Relaxed structures from a DFT study of the Zr vacancy on Si-terminated C49 ZrSi2(021)

They can include metastable forms and reference structures, such as a clean host or a free molecule. Learned potentials proposed many of the starting structures, and made any amorphous part.

A slab (Si60Zr29), relaxed in r2SCAN with the first 30 atoms held:
89
Lattice="9.2195 8.288 0 -9.2195 8.288 0 0 0 24" pbc="T T F"
Si -1.844 3.771 6.5
Si 1.844 3.771 6.5
Si -3.688 12.059 6.5
Si 0 12.059 6.5
Si 3.688 12.059 6.5
Si -7.376 8.607 6.841
Si -3.688 8.607 6.841
Si 0 8.607 6.841
Si 3.688 8.607 6.841
Si 7.376 8.607 6.841
Zr -3.688 5.872 7.536
Zr 0 5.872 7.536
Zr 3.688 5.872 7.536
Zr -1.844 14.16 7.536
Zr 1.844 14.16 7.536
Zr 0 2.237 7.787
Zr -5.532 10.525 7.787
Zr -1.844 10.525 7.787
Zr 1.844 10.525 7.787
Zr 5.532 10.525 7.787
Si -5.532 7.79 8.482
Si -1.844 7.79 8.482
Si 1.844 7.79 8.482
Si 5.532 7.79 8.482
Si 0 16.078 8.482
Si -1.844 4.338 8.824
Si 1.844 4.338 8.824
Si -3.688 12.626 8.824
Si 0 12.626 8.824
Si 3.688 12.626 8.824
Si -1.849 2.146 9.801
Si 1.843 2.121 9.765
Si -3.689 10.424 9.793
Si 0.004 10.432 9.798
Si 3.694 10.442 9.809
Si -7.373 6.973 10.138
Si -3.693 6.983 10.144
Si -0.027 6.992 10.121
Si 3.69 6.988 10.12
Si 7.396 6.977 10.117
Zr 0.004 4.238 10.821
Zr -3.687 4.258 10.821
Zr -1.846 12.515 10.826
Zr 1.854 12.54 10.814
Zr 3.673 4.25 10.852
Zr -0.008 0.605 11.118
Zr -5.538 8.896 11.121
Zr -1.856 8.923 11.144
Zr 1.843 8.905 11.117
Zr 5.534 8.889 11.128
Si 5.55 6.147 11.792
Si -5.535 6.178 11.79
Si -1.832 6.18 11.782
Si 1.836 6.189 11.781
Si -0.025 14.447 11.782
Si 1.852 2.631 12.103
Si -1.86 2.752 12.139
Si 0.042 11.042 12.133
Si -3.706 11.01 12.179
Si 3.698 11.057 12.156
Si -7.396 8.823 13.138
Si 0.02 8.883 13.11
Si 3.688 8.895 13.116
Si 7.382 8.893 13.12
Si -3.715 8.84 13.171
Si 3.667 5.596 13.329
Si -0.055 5.377 13.413
Si -1.796 13.647 13.438
Si -3.687 5.34 13.529
Si 1.844 13.624 13.51
Zr -0.017 2.572 14.132
Zr -1.725 10.848 14.137
Si 2.657 3.612 14.169
Zr 1.866 10.865 14.176
Zr 5.536 10.872 14.18
Zr 1.841 7.352 14.326
Zr 5.543 7.362 14.316
Zr -5.577 7.314 14.404
Zr -1.808 7.314 14.354
Zr -0.041 15.57 14.355
Si -4.429 10.943 14.542
Si -1.808 4.66 14.999
Si -0.009 12.922 14.984
Si 3.679 12.929 15
Si 0.06 9.099 15.432
Si 3.7 9.094 15.438
Si 7.382 9.11 15.438
Si -7.447 9.151 15.434
Si -3.611 9.034 15.552

A slab (Si60Zr29), relaxed in r2SCAN with the first 30 atoms held:
89
Lattice="9.2195 8.288 0 -9.2195 8.288 0 0 0 24" pbc="T T F"
Si -1.844 3.771 6.5
Si 1.844 3.771 6.5
Si -3.688 12.059 6.5
Si 0 12.059 6.5
Si 3.688 12.059 6.5
Si -7.376 8.607 6.841
Si -3.688 8.607 6.841
Si 0 8.607 6.841
Si 3.688 8.607 6.841
Si 7.376 8.607 6.841
Zr -3.688 5.872 7.536
Zr 0 5.872 7.536
Zr 3.688 5.872 7.536
Zr -1.844 14.16 7.536
Zr 1.844 14.16 7.536
Zr 0 2.237 7.787
Zr -5.532 10.525 7.787
Zr -1.844 10.525 7.787
Zr 1.844 10.525 7.787
Zr 5.532 10.525 7.787
Si -5.532 7.79 8.482
Si -1.844 7.79 8.482
Si 1.844 7.79 8.482
Si 5.532 7.79 8.482
Si 0 16.078 8.482
Si -1.844 4.338 8.824
Si 1.844 4.338 8.824
Si -3.688 12.626 8.824
Si 0 12.626 8.824
Si 3.688 12.626 8.824
Si -1.841 2.143 9.807
Si 1.851 2.127 9.794
Si -3.681 10.409 9.77
Si -0.012 10.421 9.8
Si 3.704 10.436 9.8
Si -7.348 6.98 10.113
Si -3.66 6.982 10.122
Si -0.004 6.984 10.129
Si 3.667 6.986 10.115
Si 7.362 6.986 10.111
Zr -3.681 4.246 10.819
Zr -0.007 4.245 10.811
Zr 3.677 4.238 10.809
Zr 1.841 12.494 10.8
Zr -1.876 12.527 10.851
Zr 0.007 0.599 11.12
Zr -5.501 8.893 11.147
Zr 1.854 8.915 11.104
Zr 5.53 8.904 11.135
Zr -1.86 8.902 11.178
Si -5.511 6.168 11.768
Si -1.84 6.17 11.764
Si 1.866 6.17 11.773
Si 5.529 6.182 11.787
Si -0.004 14.438 11.775
Si 1.809 2.731 12.123
Si -3.732 10.919 12.114
Si -1.836 2.73 12.153
Si -0.039 10.959 12.186
Si 3.705 11.045 12.153
Si 0.11 8.719 13.086
Si 7.409 8.846 13.124
Si -7.373 8.857 13.12
Si 3.681 8.893 13.124
Si 1.867 13.662 13.217
Si 3.626 5.373 13.404
Si -3.702 8.924 13.408
Si -1.865 13.857 13.355
Si 0.021 5.286 13.508
Si -3.642 5.356 13.474
Zr -5.643 10.908 14.089
Zr 0 2.537 14.177
Si -1.543 10.124 14.195
Zr 5.558 10.844 14.184
Zr 1.88 10.864 14.16
Si -3.038 11.982 14.182
Zr -5.607 7.233 14.322
Zr -1.761 7.251 14.305
Zr 5.527 7.362 14.325
Zr 1.889 7.273 14.365
Zr 0.079 15.563 14.361
Si -1.859 4.63 15.006
Si 1.873 4.64 14.999
Si 3.865 12.823 15.04
Si -7.302 9.145 15.43
Si 3.705 9.116 15.44
Si 7.413 9.056 15.439
Si 0.091 9.113 15.509
Si 1.664 13.46 15.527

A slab (Si60Zr29), relaxed in r2SCAN with the first 30 atoms held:
89
Lattice="9.2195 8.288 0 -9.2195 8.288 0 0 0 24" pbc="T T F"
Si -1.844 3.771 6.5
Si 1.844 3.771 6.5
Si -3.688 12.059 6.5
Si 0 12.059 6.5
Si 3.688 12.059 6.5
Si -7.376 8.607 6.841
Si -3.688 8.607 6.841
Si 0 8.607 6.841
Si 3.688 8.607 6.841
Si 7.376 8.607 6.841
Zr -3.688 5.872 7.536
Zr 0 5.872 7.536
Zr 3.688 5.872 7.536
Zr -1.844 14.16 7.536
Zr 1.844 14.16 7.536
Zr 0 2.237 7.787
Zr -5.532 10.525 7.787
Zr -1.844 10.525 7.787
Zr 1.844 10.525 7.787
Zr 5.532 10.525 7.787
Si -5.532 7.79 8.482
Si -1.844 7.79 8.482
Si 1.844 7.79 8.482
Si 5.532 7.79 8.482
Si 0 16.078 8.482
Si -1.844 4.338 8.824
Si 1.844 4.338 8.824
Si -3.688 12.626 8.824
Si 0 12.626 8.824
Si 3.688 12.626 8.824
Si -1.847 2.143 9.807
Si 1.828 2.147 9.8
Si -3.675 10.421 9.8
Si -0.007 10.409 9.77
Si 3.681 10.415 9.794
Si -7.355 6.986 10.115
Si -3.683 6.984 10.129
Si -0.028 6.982 10.122
Si 3.66 6.98 10.114
Si 7.389 6.986 10.111
Zr -3.681 4.244 10.811
Zr -0.007 4.246 10.819
Zr 3.691 4.206 10.8
Zr 1.855 12.526 10.808
Zr -1.812 12.527 10.85
Zr 0.002 0.616 11.135
Zr -5.541 8.915 11.104
Zr 1.813 8.893 11.148
Zr 5.525 8.887 11.12
Zr -1.828 8.902 11.178
Si -5.554 6.169 11.772
Si -1.849 6.171 11.764
Si 1.823 6.169 11.768
Si 5.536 6.15 11.775
Si 0.003 14.47 11.787
Si 0.043 10.92 12.114
Si 3.723 11.019 12.123
Si -1.851 2.73 12.153
Si 1.826 2.757 12.152
Si -3.648 10.96 12.186
Si -3.798 8.722 13.087
Si 7.343 8.846 13.124
Si -7.368 8.893 13.124
Si 3.685 8.857 13.12
Si 3.664 5.374 13.217
Si 0.013 8.924 13.409
Si 1.906 13.66 13.403
Si -1.822 13.857 13.355
Si -3.71 5.286 13.508
Si -0.047 5.356 13.473
Zr 1.954 10.908 14.089
Zr -0.025 2.556 14.185
Si -2.143 10.123 14.199
Zr 5.531 10.824 14.176
Zr -5.567 10.865 14.159
Si -0.651 11.982 14.182
Zr 1.919 7.233 14.322
Zr -1.928 7.25 14.305
Zr 0.005 15.65 14.325
Zr -5.576 7.272 14.364
Zr 5.452 7.275 14.361
Si 1.667 4.536 15.039
Si -1.829 4.63 15.005
Si 3.659 12.928 14.998
Si -7.391 9.116 15.44
Si 3.614 9.145 15.43
Si 7.338 9.056 15.439
Si 3.868 5.173 15.527
Si -3.781 9.112 15.51

A slab (Si60Zr29), relaxed in r2SCAN with the first 30 atoms held:
89
Lattice="9.2195 8.288 0 -9.2195 8.288 0 0 0 24" pbc="T T F"
Si -1.844 3.771 6.5
Si 1.844 3.771 6.5
Si -3.688 12.059 6.5
Si 0 12.059 6.5
Si 3.688 12.059 6.5
Si -7.376 8.607 6.841
Si -3.688 8.607 6.841
Si 0 8.607 6.841
Si 3.688 8.607 6.841
Si 7.376 8.607 6.841
Zr -3.688 5.872 7.536
Zr 0 5.872 7.536
Zr 3.688 5.872 7.536
Zr -1.844 14.16 7.536
Zr 1.844 14.16 7.536
Zr 0 2.237 7.787
Zr -5.532 10.525 7.787
Zr -1.844 10.525 7.787
Zr 1.844 10.525 7.787
Zr 5.532 10.525 7.787
Si -5.532 7.79 8.482
Si -1.844 7.79 8.482
Si 1.844 7.79 8.482
Si 5.532 7.79 8.482
Si 0 16.078 8.482
Si -1.844 4.338 8.824
Si 1.844 4.338 8.824
Si -3.688 12.626 8.824
Si 0 12.626 8.824
Si 3.688 12.626 8.824
Si 1.833 2.134 9.793
Si -1.841 2.15 9.799
Si -3.686 10.44 9.82
Si 0.016 10.418 9.798
Si 3.687 10.445 9.806
Si -7.374 6.976 10.146
Si -3.689 6.978 10.149
Si 0.003 6.986 10.138
Si 3.659 6.977 10.14
Si 7.398 6.987 10.139
Zr -3.681 4.245 10.831
Zr 3.675 4.214 10.803
Zr 0.006 4.26 10.817
Zr -1.85 12.53 10.827
Zr 1.838 12.541 10.834
Zr -0.016 0.607 11.137
Zr -5.533 8.9 11.139
Zr -1.839 8.901 11.142
Zr 5.522 8.925 11.1
Zr 1.885 8.89 11.158
Si 5.514 6.174 11.555
Si -5.538 6.176 11.79
Si -1.835 6.18 11.783
Si 1.864 6.17 11.793
Si -0.029 14.463 11.805
Si -1.815 2.746 12.133
Si 1.81 2.715 12.14
Si 0.011 11.008 12.132
Si -3.693 11.026 12.187
Si 3.691 11.045 12.166
Si -7.403 8.842 13.119
Si 0.035 8.841 13.12
Si 7.329 8.86 13.12
Si -3.687 8.871 13.152
Si 3.76 8.942 13.261
Si 3.506 5.187 13.431
Si 0.015 5.331 13.517
Si -3.688 5.36 13.51
Si -1.764 13.561 13.498
Si 1.826 13.627 13.517
Si 5.404 6.502 13.918
Zr -5.626 10.776 14.148
Zr -1.75 10.792 14.143
Zr 1.807 10.909 14.13
Zr 5.58 10.899 14.087
Zr -0.027 2.578 14.169
Zr -5.532 7.304 14.392
Zr -1.833 7.321 14.39
Zr 1.869 7.273 14.406
Zr -0.011 15.602 14.408
Si -1.842 4.647 14.968
Si 1.809 4.595 15.035
Si -0.003 12.912 15.019
Si 3.689 12.886 14.959
Si 4.681 8.258 15.358
Si 7.124 8.922 15.418
Si -7.418 9.09 15.428
Si 0.094 9.084 15.43
Si -3.683 9.209 15.458

A slab (Si60Zr29), relaxed in r2SCAN with the first 30 atoms held:
89
Lattice="9.2195 8.288 0 -9.2195 8.288 0 0 0 24" pbc="T T F"
Si -1.844 3.771 6.5
Si 1.844 3.771 6.5
Si -3.688 12.059 6.5
Si 0 12.059 6.5
Si 3.688 12.059 6.5
Si -7.376 8.607 6.841
Si -3.688 8.607 6.841
Si 0 8.607 6.841
Si 3.688 8.607 6.841
Si 7.376 8.607 6.841
Zr -3.688 5.872 7.536
Zr 0 5.872 7.536
Zr 3.688 5.872 7.536
Zr -1.844 14.16 7.536
Zr 1.844 14.16 7.536
Zr 0 2.237 7.787
Zr -5.532 10.525 7.787
Zr -1.844 10.525 7.787
Zr 1.844 10.525 7.787
Zr 5.532 10.525 7.787
Si -5.532 7.79 8.482
Si -1.844 7.79 8.482
Si 1.844 7.79 8.482
Si 5.532 7.79 8.482
Si 0 16.078 8.482
Si -1.844 4.338 8.824
Si 1.844 4.338 8.824
Si -3.688 12.626 8.824
Si 0 12.626 8.824
Si 3.688 12.626 8.824
Si -1.842 2.146 9.808
Si 1.844 2.146 9.805
Si -3.7 10.425 9.788
Si 0.009 10.446 9.817
Si 3.69 10.425 9.801
Si -7.352 6.979 10.119
Si -3.663 6.98 10.123
Si 0.005 6.976 10.14
Si 3.658 6.985 10.126
Si 7.369 6.995 10.11
Zr -3.686 4.246 10.826
Zr -0.005 4.243 10.824
Zr 3.695 4.235 10.839
Zr -1.851 12.54 10.843
Zr 1.841 12.495 10.801
Zr 0.006 0.605 11.122
Zr -5.528 8.89 11.128
Zr -1.846 8.904 11.13
Zr 1.835 8.897 11.14
Zr 5.527 8.912 11.134
Si 5.558 6.207 11.732
Si 0.045 14.463 11.735
Si -5.513 6.164 11.764
Si -1.839 6.18 11.782
Si 1.839 6.17 11.767
Si 1.826 2.726 12.145
Si -3.648 10.906 12.145
Si -1.841 2.729 12.157
Si -0.068 11.007 12.184
Si 3.689 11.028 12.157
Si -7.381 8.849 13.131
Si 7.402 8.846 13.129
Si 3.675 8.876 13.128
Si -3.679 8.822 13.157
Si -0.033 8.917 13.18
Si 1.891 13.648 13.238
Si -1.801 13.843 13.335
Si -0.008 5.318 13.527
Si -3.642 5.366 13.475
Si 3.549 5.362 13.509
Zr -5.576 10.787 14.139
Si -3.556 12.525 14.092
Zr -0.012 2.542 14.187
Zr 1.866 10.824 14.179
Zr 5.55 10.827 14.185
Zr 5.537 7.303 14.299
Zr -5.577 7.255 14.362
Zr -1.847 7.304 14.418
Zr 1.831 7.29 14.375
Zr 0.071 15.548 14.37
Si -1.868 4.609 15.001
Si 1.795 4.623 15.045
Si 3.812 12.796 14.988
Si 7.401 9.036 15.447
Si 3.695 9.072 15.439
Si -7.373 9.114 15.452
Si -3.68 9.126 15.454
Si 0.001 9.182 15.482
Si 1.653 13.468 15.558

A slab (Si60Zr29), relaxed in r2SCAN with the first 30 atoms held:
89
Lattice="9.2195 8.288 0 -9.2195 8.288 0 0 0 24" pbc="T T F"
Si -1.844 3.771 6.5
Si 1.844 3.771 6.5
Si -3.688 12.059 6.5
Si 0 12.059 6.5
Si 3.688 12.059 6.5
Si -7.376 8.607 6.841
Si -3.688 8.607 6.841
Si 0 8.607 6.841
Si 3.688 8.607 6.841
Si 7.376 8.607 6.841
Zr -3.688 5.872 7.536
Zr 0 5.872 7.536
Zr 3.688 5.872 7.536
Zr -1.844 14.16 7.536
Zr 1.844 14.16 7.536
Zr 0 2.237 7.787
Zr -5.532 10.525 7.787
Zr -1.844 10.525 7.787
Zr 1.844 10.525 7.787
Zr 5.532 10.525 7.787
Si -5.532 7.79 8.482
Si -1.844 7.79 8.482
Si 1.844 7.79 8.482
Si 5.532 7.79 8.482
Si 0 16.078 8.482
Si -1.844 4.338 8.824
Si 1.844 4.338 8.824
Si -3.688 12.626 8.824
Si 0 12.626 8.824
Si 3.688 12.626 8.824
Si -1.845 2.156 9.815
Si 1.842 2.152 9.808
Si -3.679 10.406 9.762
Si 3.676 10.434 9.805
Si 0.015 10.45 9.799
Si -7.385 6.975 10.143
Si -3.693 6.975 10.134
Si 0.006 6.973 10.136
Si 3.673 6.984 10.131
Si 7.369 6.983 10.148
Zr 0.002 4.24 10.809
Zr 3.707 4.232 10.832
Zr -3.689 4.25 10.816
Zr -1.847 12.529 10.849
Zr 1.818 12.523 10.84
Zr 0.001 0.617 11.131
Zr -5.539 8.901 11.123
Zr -1.819 8.899 11.095
Zr 1.821 8.915 11.142
Zr 5.52 8.914 11.126
Si 1.835 6.18 11.746
Si -5.575 6.156 11.803
Si -1.842 6.165 11.755
Si 5.559 6.174 11.816
Si -0.01 14.46 11.793
Si -3.654 10.911 12.121
Si 3.689 11.059 12.148
Si -1.84 2.773 12.165
Si 1.847 2.757 12.155
Si -0.061 10.978 12.159
Si -3.68 8.735 13.048
Si -7.366 8.887 13.124
Si 3.664 8.912 13.114
Si 7.369 8.9 13.119
Si -0.05 8.942 13.298
Si 3.651 5.362 13.43
Si -3.681 5.329 13.491
Si -0.007 5.329 13.487
Si -1.917 13.745 13.507
Si 1.84 13.671 13.479
Zr 1.897 10.892 14.148
Zr 0.012 2.571 14.182
Zr -5.5 10.883 14.164
Zr 5.523 10.857 14.164
Zr -1.866 7.271 14.308
Zr 1.875 7.27 14.298
Si -2.652 11.489 14.277
Zr 0 15.641 14.323
Zr -5.509 7.321 14.366
Zr 5.489 7.39 14.364
Si -1.833 4.628 14.985
Si 1.849 4.641 14.973
Si 3.66 12.932 14.951
Si 5.169 4.841 15.253
Si -1.038 10.048 15.255
Si -7.334 9.1 15.435
Si 3.584 9.131 15.428
Si 7.384 9.114 15.431
Si -3.47 9.2 15.39

A slab (Si60Zr29), relaxed in r2SCAN with the first 30 atoms held:
89
Lattice="9.2195 8.288 0 -9.2195 8.288 0 0 0 24" pbc="T T F"
Si -1.844 3.771 6.5
Si 1.844 3.771 6.5
Si -3.688 12.059 6.5
Si 0 12.059 6.5
Si 3.688 12.059 6.5
Si -7.376 8.607 6.841
Si -3.688 8.607 6.841
Si 0 8.607 6.841
Si 3.688 8.607 6.841
Si 7.376 8.607 6.841
Zr -3.688 5.872 7.536
Zr 0 5.872 7.536
Zr 3.688 5.872 7.536
Zr -1.844 14.16 7.536
Zr 1.844 14.16 7.536
Zr 0 2.237 7.787
Zr -5.532 10.525 7.787
Zr -1.844 10.525 7.787
Zr 1.844 10.525 7.787
Zr 5.532 10.525 7.787
Si -5.532 7.79 8.482
Si -1.844 7.79 8.482
Si 1.844 7.79 8.482
Si 5.532 7.79 8.482
Si 0 16.078 8.482
Si -1.844 4.338 8.824
Si 1.844 4.338 8.824
Si -3.688 12.626 8.824
Si 0 12.626 8.824
Si 3.688 12.626 8.824
Si -1.848 2.14 9.793
Si 1.84 2.143 9.802
Si -3.684 10.432 9.802
Si 0.004 10.428 9.792
Si 3.688 10.436 9.796
Si -7.369 6.99 10.146
Si -3.695 6.99 10.146
Si -0.023 6.982 10.125
Si 3.688 6.982 10.123
Si 7.399 6.982 10.125
Zr 0.003 4.226 10.832
Zr 3.688 4.249 10.806
Zr -3.697 4.26 10.816
Zr -1.847 12.514 10.832
Zr 1.853 12.548 10.816
Zr 0.007 0.637 11.148
Zr -5.532 8.917 11.133
Zr -1.851 8.925 11.148
Zr 1.842 8.895 11.108
Zr 5.533 8.895 11.108
Si 1.86 6.148 11.793
Si 5.516 6.148 11.793
Si -5.532 6.188 11.791
Si -1.828 6.174 11.786
Si -0.016 14.462 11.786
Si -1.891 2.736 12.124
Si 0.047 11.024 12.124
Si 3.688 11.03 12.138
Si 1.895 2.752 12.193
Si -3.739 11.039 12.194
Si 0.041 8.865 13.11
Si 3.688 8.852 13.095
Si 7.335 8.865 13.11
Si -7.36 8.874 13.184
Si -3.703 8.873 13.184
Si 3.687 5.426 13.331
Si -0.051 5.356 13.415
Si -1.792 13.644 13.415
Si -3.692 5.337 13.514
Si 1.848 13.626 13.514
Zr -0.15 2.556 14.139
Zr -1.694 10.844 14.139
Zr 1.873 10.858 14.162
Zr 5.503 10.858 14.162
Zr 1.863 7.297 14.305
Zr 5.512 7.297 14.305
Zr -5.532 7.3 14.401
Zr -1.791 7.302 14.358
Zr -0.053 15.591 14.358
Si 2.518 2.719 14.611
Si -4.361 11.004 14.613
Si -1.824 4.654 14.993
Si -0.02 12.942 14.993
Si 3.688 12.929 15.001
Si 0.093 9.077 15.43
Si 3.688 9.065 15.416
Si 7.282 9.077 15.43
Si -7.514 9.012 15.55
Si -3.549 9.01 15.551

A slab (Si60Zr29), relaxed in r2SCAN with the first 30 atoms held:
89
Lattice="9.2195 8.288 0 -9.2195 8.288 0 0 0 24" pbc="T T F"
Si -1.844 3.771 6.5
Si 1.844 3.771 6.5
Si -3.688 12.059 6.5
Si 0 12.059 6.5
Si 3.688 12.059 6.5
Si -7.376 8.607 6.841
Si -3.688 8.607 6.841
Si 0 8.607 6.841
Si 3.688 8.607 6.841
Si 7.376 8.607 6.841
Zr -3.688 5.872 7.536
Zr 0 5.872 7.536
Zr 3.688 5.872 7.536
Zr -1.844 14.16 7.536
Zr 1.844 14.16 7.536
Zr 0 2.237 7.787
Zr -5.532 10.525 7.787
Zr -1.844 10.525 7.787
Zr 1.844 10.525 7.787
Zr 5.532 10.525 7.787
Si -5.532 7.79 8.482
Si -1.844 7.79 8.482
Si 1.844 7.79 8.482
Si 5.532 7.79 8.482
Si 0 16.078 8.482
Si -1.844 4.338 8.824
Si 1.844 4.338 8.824
Si -3.688 12.626 8.824
Si 0 12.626 8.824
Si 3.688 12.626 8.824
Si 0.004 10.37 9.692
Si 1.844 2.15 9.803
Si -1.846 2.155 9.817
Si -3.681 10.415 9.772
Si 3.693 10.467 9.843
Si -3.687 6.979 10.121
Si 0.01 6.977 10.131
Si 3.684 6.983 10.135
Si -7.381 6.981 10.155
Si 7.365 6.979 10.169
Zr 0 4.244 10.813
Zr 3.706 4.237 10.838
Zr -3.696 4.25 10.817
Zr 1.817 12.54 10.843
Zr -1.833 12.531 10.855
Zr 0.003 0.622 11.143
Zr -5.53 8.911 11.127
Zr -1.84 8.883 11.089
Zr 1.849 8.902 11.126
Zr 5.521 8.919 11.145
Si -5.546 6.189 11.789
Si -1.817 6.171 11.757
Si 1.829 6.196 11.758
Si 5.535 6.189 11.797
Si 0.013 14.473 11.806
Si -0.005 10.818 11.941
Si 1.84 2.754 12.145
Si -3.626 10.942 12.145
Si -1.851 2.774 12.164
Si 3.609 11.097 12.214
Si -3.659 8.778 13.061
Si -7.354 8.886 13.126
Si 7.374 8.906 13.132
Si 3.621 9.007 13.162
Si -3.629 5.374 13.425
Si 3.618 5.396 13.414
Si -0.05 9.022 13.376
Si -0.005 5.354 13.477
Si 1.988 13.753 13.547
Si -2.05 13.796 13.665
Zr -0.08 12.137 14.086
Zr 0.012 2.583 14.173
Zr -5.53 10.91 14.155
Zr 5.532 10.879 14.183
Zr -1.843 7.293 14.316
Zr 1.878 7.31 14.337
Zr -5.471 7.35 14.38
Zr 5.46 7.432 14.366
Zr 0.023 15.656 14.352
Si -2.792 11.473 14.459
Si -1.826 4.657 14.99
Si 1.834 4.661 14.978
Si 3.941 12.998 15.048
Si 5.05 4.914 15.309
Si -7.342 9.132 15.438
Si 7.379 9.124 15.442
Si -3.511 9.217 15.429
Si -1.125 9.968 15.375
Si 3.584 9.164 15.459

A slab (Si60Zr29), relaxed in r2SCAN with the first 30 atoms held:
89
Lattice="9.2195 8.288 0 -9.2195 8.288 0 0 0 24" pbc="T T F"
Si -1.844 3.771 6.5
Si 1.844 3.771 6.5
Si -3.688 12.059 6.5
Si 0 12.059 6.5
Si 3.688 12.059 6.5
Si -7.376 8.607 6.841
Si -3.688 8.607 6.841
Si 0 8.607 6.841
Si 3.688 8.607 6.841
Si 7.376 8.607 6.841
Zr -3.688 5.872 7.536
Zr 0 5.872 7.536
Zr 3.688 5.872 7.536
Zr -1.844 14.16 7.536
Zr 1.844 14.16 7.536
Zr 0 2.237 7.787
Zr -5.532 10.525 7.787
Zr -1.844 10.525 7.787
Zr 1.844 10.525 7.787
Zr 5.532 10.525 7.787
Si -5.532 7.79 8.482
Si -1.844 7.79 8.482
Si 1.844 7.79 8.482
Si 5.532 7.79 8.482
Si 0 16.078 8.482
Si -1.844 4.338 8.824
Si 1.844 4.338 8.824
Si -3.688 12.626 8.824
Si 0 12.626 8.824
Si 3.688 12.626 8.824
Si 0.003 10.352 9.676
Si -1.84 2.146 9.803
Si 1.852 2.143 9.808
Si -3.674 10.431 9.801
Si 3.668 10.437 9.81
Si -7.388 6.999 10.129
Si -3.669 6.979 10.109
Si 0.024 6.975 10.11
Si 3.678 6.982 10.127
Si 7.351 6.997 10.146
Zr -3.703 4.213 10.806
Zr 0.005 4.236 10.811
Zr 3.711 4.233 10.842
Zr 1.805 12.54 10.838
Zr -1.828 12.551 10.852
Zr -0.007 0.636 11.139
Zr -5.503 8.911 11.14
Zr -1.831 8.871 11.095
Zr 5.513 8.932 11.126
Zr 1.831 8.893 11.153
Si 1.831 6.177 11.745
Si -5.532 6.184 11.787
Si -1.815 6.161 11.763
Si 5.53 6.195 11.805
Si 0.009 14.484 11.814
Si -0.052 10.806 11.918
Si 1.854 2.731 12.146
Si -1.841 2.765 12.155
Si -3.592 10.985 12.189
Si 3.601 11.013 12.197
Si -7.34 8.839 13.123
Si -3.617 8.822 13.124
Si 3.706 8.826 13.119
Si 7.351 8.895 13.124
Si -3.662 5.394 13.22
Si 0.025 5.366 13.437
Si 3.616 5.353 13.449
Si 1.9 13.873 13.376
Si -0.086 9.137 13.538
Si -2.037 13.798 13.594
Zr -0.02 12.171 14.008
Zr 0.025 2.55 14.174
Zr -5.535 10.883 14.165
Zr 5.547 10.89 14.171
Zr -1.888 7.202 14.32
Zr 1.849 7.294 14.273
Si 2.045 10.276 14.255
Zr -0.018 15.662 14.343
Zr -5.428 7.332 14.359
Zr 5.475 7.379 14.38
Si -2.69 11.274 14.592
Si -1.678 4.527 15.01
Si 1.792 4.654 15.002
Si 5.206 4.847 15.223
Si -7.322 9.081 15.437
Si 7.369 9.149 15.437
Si -3.867 5.181 15.538
Si -3.547 9.196 15.475
Si 3.655 9.162 15.525

A slab (Si60Zr29), relaxed in r2SCAN with the first 30 atoms held:
89
Lattice="9.2195 8.288 0 -9.2195 8.288 0 0 0 24" pbc="T T F"
Si -1.844 3.771 6.5
Si 1.844 3.771 6.5
Si -3.688 12.059 6.5
Si 0 12.059 6.5
Si 3.688 12.059 6.5
Si -7.376 8.607 6.841
Si -3.688 8.607 6.841
Si 0 8.607 6.841
Si 3.688 8.607 6.841
Si 7.376 8.607 6.841
Zr -3.688 5.872 7.536
Zr 0 5.872 7.536
Zr 3.688 5.872 7.536
Zr -1.844 14.16 7.536
Zr 1.844 14.16 7.536
Zr 0 2.237 7.787
Zr -5.532 10.525 7.787
Zr -1.844 10.525 7.787
Zr 1.844 10.525 7.787
Zr 5.532 10.525 7.787
Si -5.532 7.79 8.482
Si -1.844 7.79 8.482
Si 1.844 7.79 8.482
Si 5.532 7.79 8.482
Si 0 16.078 8.482
Si -1.844 4.338 8.824
Si 1.844 4.338 8.824
Si -3.688 12.626 8.824
Si 0 12.626 8.824
Si 3.688 12.626 8.824
Si -0.001 10.368 9.693
Si 1.848 2.146 9.809
Si -1.853 2.151 9.807
Si -3.673 10.429 9.812
Si 3.69 10.478 9.851
Si -7.373 6.992 10.146
Si -3.679 6.984 10.132
Si 0.008 6.966 10.134
Si 3.686 6.967 10.133
Si 7.359 6.988 10.149
Zr -0.005 4.233 10.809
Zr 3.719 4.219 10.841
Zr -3.701 4.253 10.823
Zr 1.809 12.545 10.834
Zr -1.823 12.535 10.854
Zr -0.009 0.631 11.127
Zr -1.828 8.882 11.136
Zr 1.847 8.89 11.092
Zr 5.516 8.915 11.131
Zr -5.517 8.914 11.15
Si 1.841 6.166 11.747
Si -5.559 6.181 11.788
Si -1.82 6.169 11.773
Si 5.53 6.185 11.791
Si -0.013 14.494 11.786
Si 0.019 10.825 11.945
Si -1.862 2.757 12.154
Si 1.834 2.758 12.155
Si -3.589 10.98 12.213
Si 3.582 11.096 12.238
Si -3.651 8.793 13.14
Si -7.389 8.88 13.122
Si 7.348 8.88 13.12
Si 3.63 8.967 13.121
Si 3.649 5.333 13.443
Si -3.62 5.386 13.438
Si 0.072 9.025 13.364
Si 0.01 5.339 13.472
Si 1.905 13.694 13.497
Si -1.961 13.801 13.495
Zr -0.013 2.563 14.171
Zr -5.559 10.851 14.155
Zr 5.522 10.885 14.175
Zr -0.109 11.945 14.218
Zr -1.797 7.291 14.34
Zr 1.874 7.257 14.316
Zr -0.02 15.624 14.337
Zr -5.552 7.31 14.374
Zr 5.427 7.384 14.371
Si -2.767 11.072 14.689
Si 1.841 4.608 14.973
Si -1.818 4.654 14.976
Si 3.893 12.957 14.989
Si 5.261 4.797 15.198
Si -7.408 9.094 15.438
Si 7.341 9.101 15.435
Si 3.469 9.23 15.448
Si -3.692 9.058 15.511
Si 1.019 9.698 15.456
